Relaxed structures: P-3m1 Ti2O(0001) on F-43m AlSb(100)

15 cells of Ti2O(0001) on 6 of AlSb(100), with [11-20] along [01-1]; the film is strained by +2.5% and −1.4% in the plane and −0.3% along its normal. The learned potential PET-MAD placed the film on the substrate, for up to three pairs of terminations. DFT then relaxed up to 6 Å on each side of the interface, with the rest of the substrate held and the rest of the film rigid, and the same atoms of each slab alone.

The interface (48 Al, 45 O, 48 Sb and 90 Ti atoms), relaxed in r2SCAN+rVV10:
231
Lattice="0 8.7189 0 -13.0783 -4.3594 0 0 0 50.4" pbc="T T F"
Sb -11.163 0.012 6.77
Sb -6.259 0.012 6.776
Sb -2.444 0.012 6.77
Sb -10.618 4.371 6.776
Sb -6.804 4.372 6.77
Sb -1.899 4.371 6.776
Al -13.071 -4.32 7.509
Al -8.712 0.039 7.509
Al -4.352 4.399 7.509
Al -10.882 -2.166 8.356
Al -6.535 -2.17 8.357
Al -10.895 2.189 8.357
Al -6.523 2.194 8.356
Al -2.176 2.189 8.357
Al -2.163 6.553 8.356
Sb -13.068 -2.216 9.948
Sb -8.709 2.143 9.948
Sb -4.349 6.503 9.948
Sb -8.709 -2.142 9.954
Sb -13.069 2.217 9.954
Sb -4.35 2.217 9.954
Al -8.719 0 11.486
Al -4.359 0 11.486
Al 0 0 11.486
Al -8.719 4.359 11.486
Al -4.359 4.359 11.486
Al 0 4.359 11.486
Sb -10.899 0 13.028
Sb -6.539 0 13.028
Sb -2.18 0 13.028
Sb -10.899 4.359 13.028
Sb -6.539 4.359 13.028
Sb -2.18 4.359 13.028
Al -10.899 -2.18 14.569
Al -6.539 -2.18 14.569
Al -10.899 2.18 14.569
Al -6.539 2.18 14.569
Al -2.18 2.18 14.569
Al -2.18 6.539 14.569
Sb -8.719 -2.18 16.11
Sb -8.719 2.18 16.11
Sb -4.359 2.18 16.11
Sb 0 2.18 16.11
Sb -4.359 6.539 16.11
Sb 0 6.539 16.11
Al -8.719 0 17.651
Al -4.359 0 17.651
Al 0 0 17.651
Al -8.719 4.359 17.651
Al -4.359 4.359 17.651
Al 0 4.359 17.651
Sb -10.899 0 19.193
Sb -6.539 0 19.193
Sb -2.18 0 19.193
Sb -10.899 4.359 19.193
Sb -6.539 4.359 19.193
Sb -2.18 4.359 19.193
Al -10.899 -2.18 20.734
Al -6.539 -2.18 20.734
Al -10.899 2.18 20.734
Al -6.539 2.18 20.734
Al -2.18 2.18 20.734
Al -2.18 6.539 20.734
Sb -8.719 -2.18 22.275
Sb -8.719 2.18 22.275
Sb -4.359 2.18 22.275
Sb 0 2.18 22.275
Sb -4.359 6.539 22.275
Sb 0 6.539 22.275
Al -8.719 0 23.817
Al -4.359 0 23.817
Al 0 0 23.817
Al -8.719 4.359 23.817
Al -4.359 4.359 23.817
Al 0 4.359 23.817
Sb -10.929 -0.062 25.336
Sb -2.187 -0.062 25.321
Sb -6.504 4.505 25.297
Sb -6.559 0.134 25.442
Sb -10.883 4.316 25.381
Sb -2.175 4.298 25.361
Al -10.851 -2.223 26.936
Al -6.564 -2.09 26.932
Al -11.025 2.103 26.895
Al -2.17 2.11 26.928
Al -6.615 2.414 26.918
Al -2.191 6.496 26.931
Sb -8.693 -2.713 28.501
Sb -13.037 -2.174 28.522
Sb -4.377 6.616 28.524
Sb -0.017 7.152 28.539
Sb -4.434 2.652 28.559
Al -2.885 0.275 28.813
Sb -9.657 0.873 28.818
Al -8.142 3.257 28.764
Al -1.247 4.642 28.852
Ti -0.786 0.275 30.746
Ti -5.86 0.478 30.719
Ti -3.486 4.679 30.692
Ti -11.211 -2.567 30.803
Ti -11.485 0.282 30.842
Ti -11.088 3.117 30.799
Ti -6.094 6.098 30.81
Ti -8.769 -1.019 30.859
Ti -6.056 3.308 30.924
Ti -3.478 -1.086 31.017
Ti -3.36 1.766 31.029
Ti -0.898 3.184 31.023
Ti -8.703 4.699 30.989
Ti -0.937 6.11 31.035
Ti -8.478 1.825 31.052
Ti -12.186 -4.033 32.992
Ti -6.978 -1.071 32.965
Ti -9.585 -2.535 33.106
Ti -12.216 -1.117 33.096
Ti -9.636 0.368 33.072
Ti -12.226 1.791 33.077
Ti -4.339 3.247 33.091
Ti -6.981 4.704 33.112
Ti -1.794 4.672 33.144
Ti -4.37 6.114 33.06
Ti -1.751 7.622 33.142
Ti -4.373 0.339 33.158
Ti -1.722 1.742 33.168
Ti -6.936 1.798 33.161
Ti -9.588 3.255 33.161
O -13.042 -2.591 34.39
O -7.825 -2.528 34.37
O -10.465 -1.103 34.379
O -5.255 -1.132 34.376
O -13.076 0.34 34.401
O -7.84 0.323 34.385
O -2.619 0.322 34.438
O -10.481 1.796 34.4
O -5.215 1.803 34.423
O -13.055 3.248 34.387
O -2.612 3.228 34.426
O -7.833 3.255 34.424
O -10.481 4.714 34.381
O -5.23 4.703 34.391
O -2.623 6.15 34.41
Ti -11.325 -2.568 35.683
Ti -8.705 -1.107 35.675
Ti -3.485 -1.124 35.693
Ti -11.327 0.339 35.685
Ti -6.1 0.334 35.692
Ti -0.851 0.333 35.684
Ti -8.707 1.793 35.682
Ti -3.48 1.786 35.696
Ti -6.097 3.249 35.692
Ti -0.856 3.242 35.69
Ti -11.33 3.25 35.683
Ti -8.708 4.71 35.678
Ti -3.485 4.698 35.694
Ti -0.861 6.149 35.689
Ti -6.101 6.161 35.682
Ti -12.263 -4.019 37.912
Ti -9.647 -2.566 37.912
Ti -12.263 -1.113 37.912
Ti -7.031 -1.113 37.912
Ti -9.647 0.341 37.912
Ti -4.416 0.341 37.912
Ti -12.263 1.794 37.912
Ti -7.031 1.794 37.912
Ti -1.8 1.794 37.912
Ti -9.647 3.247 37.912
Ti -4.416 3.247 37.912
Ti -7.031 4.7 37.912
Ti -1.8 4.7 37.912
Ti -4.416 6.153 37.912
Ti -1.8 7.606 37.912
O -7.89 -2.566 39.204
O -10.506 -1.113 39.204
O -5.274 -1.113 39.204
O -7.89 0.34 39.204
O -2.659 0.34 39.204
O -10.506 1.793 39.204
O -5.274 1.793 39.204
O -0.043 1.793 39.204
O -7.89 3.246 39.204
O -2.659 3.246 39.204
O -10.506 4.7 39.204
O -5.274 4.7 39.204
O -0.043 4.7 39.204
O -2.659 6.153 39.204
O -0.043 7.606 39.204
Ti -11.376 -2.569 40.459
Ti -8.761 -1.115 40.459
Ti -3.529 -1.115 40.459
Ti -11.376 0.338 40.459
Ti -6.145 0.338 40.459
Ti -0.913 0.338 40.459
Ti -8.761 1.791 40.459
Ti -3.529 1.791 40.459
Ti -11.376 3.244 40.459
Ti -6.145 3.244 40.459
Ti -0.913 3.244 40.459
Ti -8.761 4.697 40.459
Ti -3.529 4.697 40.459
Ti -6.145 6.15 40.459
Ti -0.913 6.15 40.459
Ti -12.294 -4.021 42.805
Ti -9.678 -2.568 42.805
Ti -12.294 -1.115 42.805
Ti -7.062 -1.115 42.805
Ti -9.678 0.339 42.805
Ti -4.447 0.339 42.805
Ti -12.294 1.792 42.805
Ti -7.062 1.792 42.805
Ti -1.831 1.792 42.805
Ti -9.678 3.245 42.805
Ti -4.447 3.245 42.805
Ti -7.062 4.698 42.805
Ti -1.831 4.698 42.805
Ti -4.447 6.151 42.805
Ti -1.831 7.604 42.805
O -7.966 -2.568 43.684
O -10.582 -1.115 43.684
O -5.351 -1.115 43.684
O -7.966 0.338 43.684
O -2.735 0.338 43.684
O -10.582 1.791 43.684
O -5.351 1.791 43.684
O -0.119 1.791 43.684
O -7.966 3.244 43.684
O -2.735 3.244 43.684
O -10.582 4.697 43.684
O -5.351 4.697 43.684
O -0.119 4.697 43.684
O -2.735 6.151 43.684
O -0.119 7.604 43.684

The strained slab of P-3m1 Ti2O(0001) alone (45 O and 90 Ti atoms), relaxed in r2SCAN+rVV10:
135
Lattice="0 8.7189 0 -13.0783 -4.3594 0 0 0 25.92" pbc="T T F"
Ti -11.297 -2.561 6.568
Ti -8.681 -1.11 6.569
Ti -3.45 -1.11 6.569
Ti -11.299 0.344 6.569
Ti -6.068 0.345 6.568
Ti -0.837 0.344 6.569
Ti -8.681 1.799 6.568
Ti -3.45 1.799 6.568
Ti -6.065 3.249 6.568
Ti -11.297 3.25 6.568
Ti -0.835 3.25 6.569
Ti -8.684 4.704 6.568
Ti -3.453 4.705 6.568
Ti -6.066 6.158 6.568
Ti -0.834 6.158 6.568
Ti -12.217 -4.019 8.755
Ti -9.601 -2.566 8.757
Ti -12.217 -1.113 8.757
Ti -6.986 -1.113 8.757
Ti -9.601 0.34 8.756
Ti -4.37 0.341 8.755
Ti -12.217 1.794 8.757
Ti -6.986 1.794 8.757
Ti -1.754 1.794 8.757
Ti -9.602 3.247 8.757
Ti -4.37 3.247 8.757
Ti -6.986 4.7 8.755
Ti -1.755 4.7 8.755
Ti -4.37 6.153 8.757
Ti -1.754 7.606 8.757
O -7.853 -2.566 10.06
O -10.468 -1.113 10.06
O -5.237 -1.113 10.061
O -7.853 0.34 10.061
O -2.622 0.34 10.06
O -10.468 1.793 10.06
O -5.237 1.793 10.06
O -0.006 1.793 10.06
O -7.853 3.247 10.06
O -2.621 3.247 10.06
O -10.469 4.7 10.06
O -5.237 4.7 10.06
O -0.006 4.7 10.06
O -2.621 6.153 10.061
O -0.006 7.606 10.06
Ti -0.872 3.246 11.35
Ti -6.104 6.153 11.35
Ti -11.335 -2.566 11.35
Ti -8.72 -1.113 11.35
Ti -3.488 -1.113 11.35
Ti -11.335 0.34 11.35
Ti -6.104 0.34 11.35
Ti -0.872 0.34 11.35
Ti -8.719 1.793 11.35
Ti -3.488 1.793 11.35
Ti -11.335 3.246 11.35
Ti -6.104 3.246 11.35
Ti -8.719 4.7 11.35
Ti -3.488 4.7 11.35
Ti -0.872 6.153 11.35
Ti -12.274 -4.018 13.574
Ti -9.658 -2.565 13.574
Ti -12.274 -1.112 13.574
Ti -7.043 -1.112 13.574
Ti -9.658 0.341 13.574
Ti -4.427 0.341 13.574
Ti -12.274 1.794 13.574
Ti -7.043 1.794 13.574
Ti -1.811 1.794 13.574
Ti -9.658 3.248 13.574
Ti -4.427 3.248 13.574
Ti -7.043 4.701 13.574
Ti -1.811 4.701 13.574
Ti -4.427 6.154 13.574
Ti -1.811 7.607 13.574
O -7.901 -2.565 14.865
O -10.517 -1.112 14.865
O -5.286 -1.112 14.865
O -7.901 0.341 14.865
O -2.67 0.341 14.865
O -10.517 1.794 14.865
O -5.286 1.794 14.865
O -0.054 1.794 14.865
O -7.901 3.247 14.865
O -2.67 3.247 14.865
O -10.517 4.7 14.865
O -5.286 4.7 14.865
O -0.054 4.7 14.865
O -2.67 6.154 14.865
O -0.054 7.607 14.865
Ti -11.387 -2.568 16.12
Ti -8.772 -1.115 16.12
Ti -3.54 -1.115 16.12
Ti -11.387 0.339 16.12
Ti -6.156 0.339 16.12
Ti -0.925 0.339 16.12
Ti -8.772 1.792 16.12
Ti -3.54 1.792 16.12
Ti -11.387 3.245 16.12
Ti -6.156 3.245 16.12
Ti -0.925 3.245 16.12
Ti -8.772 4.698 16.12
Ti -3.54 4.698 16.12
Ti -6.156 6.151 16.12
Ti -0.925 6.151 16.12
Ti -12.305 -4.02 18.466
Ti -9.689 -2.567 18.466
Ti -12.305 -1.114 18.466
Ti -7.074 -1.114 18.466
Ti -9.689 0.339 18.466
Ti -4.458 0.339 18.466
Ti -12.305 1.793 18.466
Ti -7.074 1.793 18.466
Ti -1.842 1.793 18.466
Ti -9.689 3.246 18.466
Ti -4.458 3.246 18.466
Ti -7.074 4.699 18.466
Ti -1.842 4.699 18.466
Ti -4.458 6.152 18.466
Ti -1.842 7.605 18.466
O -7.978 -2.568 19.345
O -10.594 -1.115 19.345
O -5.362 -1.115 19.345
O -7.978 0.339 19.345
O -2.746 0.339 19.345
O -10.594 1.792 19.345
O -5.362 1.792 19.345
O -0.131 1.792 19.345
O -7.978 3.245 19.345
O -2.746 3.245 19.345
O -10.594 4.698 19.345
O -5.362 4.698 19.345
O -0.131 4.698 19.345
O -2.746 6.151 19.345
O -0.131 7.604 19.345

The interface (48 Al, 45 O, 48 Sb and 90 Ti atoms), relaxed in r2SCAN+rVV10:
231
Lattice="0 8.7189 0 -13.0783 -4.3594 0 0 0 51.84" pbc="T T F"
Sb -10.994 0.003 6.586
Sb -2.275 0.003 6.586
Sb -6.635 4.363 6.586
Al -10.886 -1.546 8.601
Al -10.882 1.557 8.595
Al -2.163 1.557 8.595
Al -6.527 2.814 8.601
Al -6.522 5.917 8.595
Al -2.167 7.173 8.601
Sb -13.065 -2.179 9.996
Sb -8.702 -2.163 9.989
Sb -13.061 2.196 9.989
Sb -8.706 2.181 9.996
Sb -4.342 2.196 9.989
Sb -4.346 6.54 9.996
Al -4.381 0.01 11.541
Al -8.741 4.369 11.541
Al -0.022 4.369 11.541
Al -13.058 -4.353 11.553
Al -8.699 0.006 11.553
Al -4.339 4.366 11.553
Sb -10.899 0 13.081
Sb -6.539 0 13.081
Sb -2.18 0 13.081
Sb -10.899 4.359 13.081
Sb -6.539 4.359 13.081
Sb -2.18 4.359 13.081
Al -10.899 -2.18 14.622
Al -6.539 -2.18 14.622
Al -10.899 2.18 14.622
Al -6.539 2.18 14.622
Al -2.18 2.18 14.622
Al -2.18 6.539 14.622
Sb -8.719 -2.18 16.163
Sb -8.719 2.18 16.163
Sb -4.359 2.18 16.163
Sb 0 2.18 16.163
Sb -4.359 6.539 16.163
Sb 0 6.539 16.163
Al -8.719 0 17.704
Al -4.359 0 17.704
Al 0 0 17.704
Al -8.719 4.359 17.704
Al -4.359 4.359 17.704
Al 0 4.359 17.704
Sb -10.899 0 19.246
Sb -6.539 0 19.246
Sb -2.18 0 19.246
Sb -10.899 4.359 19.246
Sb -6.539 4.359 19.246
Sb -2.18 4.359 19.246
Al -10.899 -2.18 20.787
Al -6.539 -2.18 20.787
Al -10.899 2.18 20.787
Al -6.539 2.18 20.787
Al -2.18 2.18 20.787
Al -2.18 6.539 20.787
Sb -8.719 -2.18 22.328
Sb -8.719 2.18 22.328
Sb -4.359 2.18 22.328
Sb 0 2.18 22.328
Sb -4.359 6.539 22.328
Sb 0 6.539 22.328
Al -8.719 0 23.87
Al -4.359 0 23.87
Al 0 0 23.87
Al -8.719 4.359 23.87
Al -4.359 4.359 23.87
Al 0 4.359 23.87
Sb -10.899 0 25.411
Sb -6.539 0 25.411
Sb -2.18 0 25.411
Sb -10.899 4.359 25.411
Sb -6.539 4.359 25.411
Sb -2.18 4.359 25.411
Al -6.682 -2.16 26.828
Al -2.119 2.219 26.914
Al -10.848 -2.195 26.981
Al -6.515 2.146 26.971
Al -10.874 2.192 27.011
Al -2.167 6.505 27.012
Sb -4.583 6.079 28.296
Sb -13.062 -2.297 28.468
Sb -4.267 2.222 28.453
Sb -8.649 -2.12 28.555
Sb -13.065 2.025 28.603
Sb -8.642 2.262 28.574
Al -8.192 0.066 30.108
Al -12.928 -0.262 30.216
Al -0.362 -0.116 30.151
Al -5.267 4.119 30.194
Al -7.971 4.434 30.19
Sb -5.394 -0.742 30.292
Al -3.094 0.706 30.354
Sb -10.739 4.636 30.521
Sb -2.533 4.64 30.521
Ti -9.331 2.483 32.274
Ti -6.751 0.967 32.434
Ti -1.573 6.791 32.363
Ti -11.884 -1.994 32.496
Ti -6.743 -1.961 32.504
Ti -1.478 0.926 32.518
Ti -3.979 2.583 32.472
Ti -9.317 -0.409 32.597
Ti -4.02 -0.397 32.636
Ti -11.908 0.873 32.58
Ti -6.653 3.922 32.555
Ti -9.195 5.29 32.639
Ti -4.17 5.446 32.555
Ti -12.052 3.761 32.655
Ti -1.246 3.839 32.704
Ti -10.218 -1.921 34.739
Ti -7.611 -0.472 34.726
Ti -10.233 1.021 34.726
Ti -5.02 1.023 34.689
Ti -12.916 2.368 34.72
Ti -7.669 2.437 34.658
Ti -10.249 3.871 34.728
Ti -2.401 5.321 34.724
Ti -12.842 -3.38 34.753
Ti -12.793 -0.511 34.839
Ti -2.363 -0.505 34.757
Ti -2.39 2.404 34.757
Ti -4.994 3.895 34.761
Ti -7.595 5.341 34.802
Ti -5.023 6.81 34.758
O -11.087 -3.391 36.048
O -5.869 -0.446 36.036
O -8.478 0.986 36.022
O -3.265 0.969 36.045
O -11.107 2.429 36.049
O -5.884 2.43 36.025
O -8.49 3.872 36.038
O -3.245 3.872 36.048
O -3.252 6.782 36.044
O -0.621 8.226 36.047
O -8.483 -1.917 36.054
O -11.056 -0.472 36.062
O -0.641 2.406 36.074
O -5.859 5.342 36.059
O -0.646 5.321 36.066
Ti -11.959 -1.941 37.338
Ti -6.732 -1.923 37.337
Ti -9.343 -0.473 37.336
Ti -4.118 -0.474 37.331
Ti -11.961 0.973 37.341
Ti -6.734 0.985 37.325
Ti -1.504 0.965 37.337
Ti -9.345 2.429 37.334
Ti -4.123 2.426 37.33
Ti -11.963 3.873 37.337
Ti -6.735 3.88 37.33
Ti -1.504 3.873 37.342
Ti -9.346 5.331 37.335
Ti -4.117 5.333 37.333
Ti -1.504 6.782 37.34
Ti -12.9 -3.385 39.559
Ti -10.284 -1.932 39.559
Ti -12.9 -0.479 39.559
Ti -7.668 -0.479 39.559
Ti -2.437 -0.479 39.559
Ti -10.284 0.974 39.559
Ti -5.053 0.974 39.559
Ti -12.9 2.427 39.559
Ti -7.668 2.427 39.559
Ti -2.437 2.427 39.559
Ti -10.284 3.881 39.559
Ti -5.053 3.881 39.559
Ti -7.668 5.334 39.559
Ti -2.437 5.334 39.559
Ti -5.053 6.787 39.559
O -11.143 -3.386 40.85
O -8.527 -1.932 40.85
O -11.143 -0.479 40.85
O -5.912 -0.479 40.85
O -8.527 0.974 40.85
O -3.296 0.974 40.85
O -11.143 2.427 40.85
O -5.912 2.427 40.85
O -0.68 2.427 40.85
O -8.527 3.88 40.85
O -3.296 3.88 40.85
O -5.912 5.333 40.85
O -0.68 5.333 40.85
O -3.296 6.786 40.85
O -0.68 8.24 40.85
Ti -12.013 -1.935 42.105
Ti -6.782 -1.935 42.105
Ti -9.398 -0.482 42.105
Ti -4.166 -0.482 42.105
Ti -12.013 0.971 42.105
Ti -6.782 0.971 42.105
Ti -1.551 0.972 42.105
Ti -9.398 2.425 42.105
Ti -4.166 2.425 42.105
Ti -12.013 3.878 42.105
Ti -6.782 3.878 42.105
Ti -1.551 3.878 42.105
Ti -9.398 5.331 42.105
Ti -4.166 5.331 42.105
Ti -1.551 6.784 42.105
Ti -12.931 -3.387 44.452
Ti -10.315 -1.934 44.452
Ti -12.931 -0.481 44.452
Ti -7.699 -0.481 44.452
Ti -2.468 -0.481 44.452
Ti -10.315 0.972 44.452
Ti -5.084 0.972 44.452
Ti -12.931 2.425 44.452
Ti -7.699 2.425 44.452
Ti -2.468 2.425 44.452
Ti -10.315 3.879 44.452
Ti -5.084 3.879 44.452
Ti -7.699 5.332 44.452
Ti -2.468 5.332 44.452
Ti -5.084 6.785 44.452
O -11.219 -3.388 45.33
O -8.604 -1.935 45.33
O -11.219 -0.482 45.33
O -5.988 -0.482 45.33
O -8.604 0.972 45.33
O -3.372 0.972 45.33
O -11.219 2.425 45.33
O -5.988 2.425 45.33
O -0.757 2.425 45.33
O -8.604 3.878 45.33
O -3.372 3.878 45.33
O -5.988 5.331 45.33
O -0.757 5.331 45.33
O -3.372 6.784 45.33
O -0.757 8.237 45.33
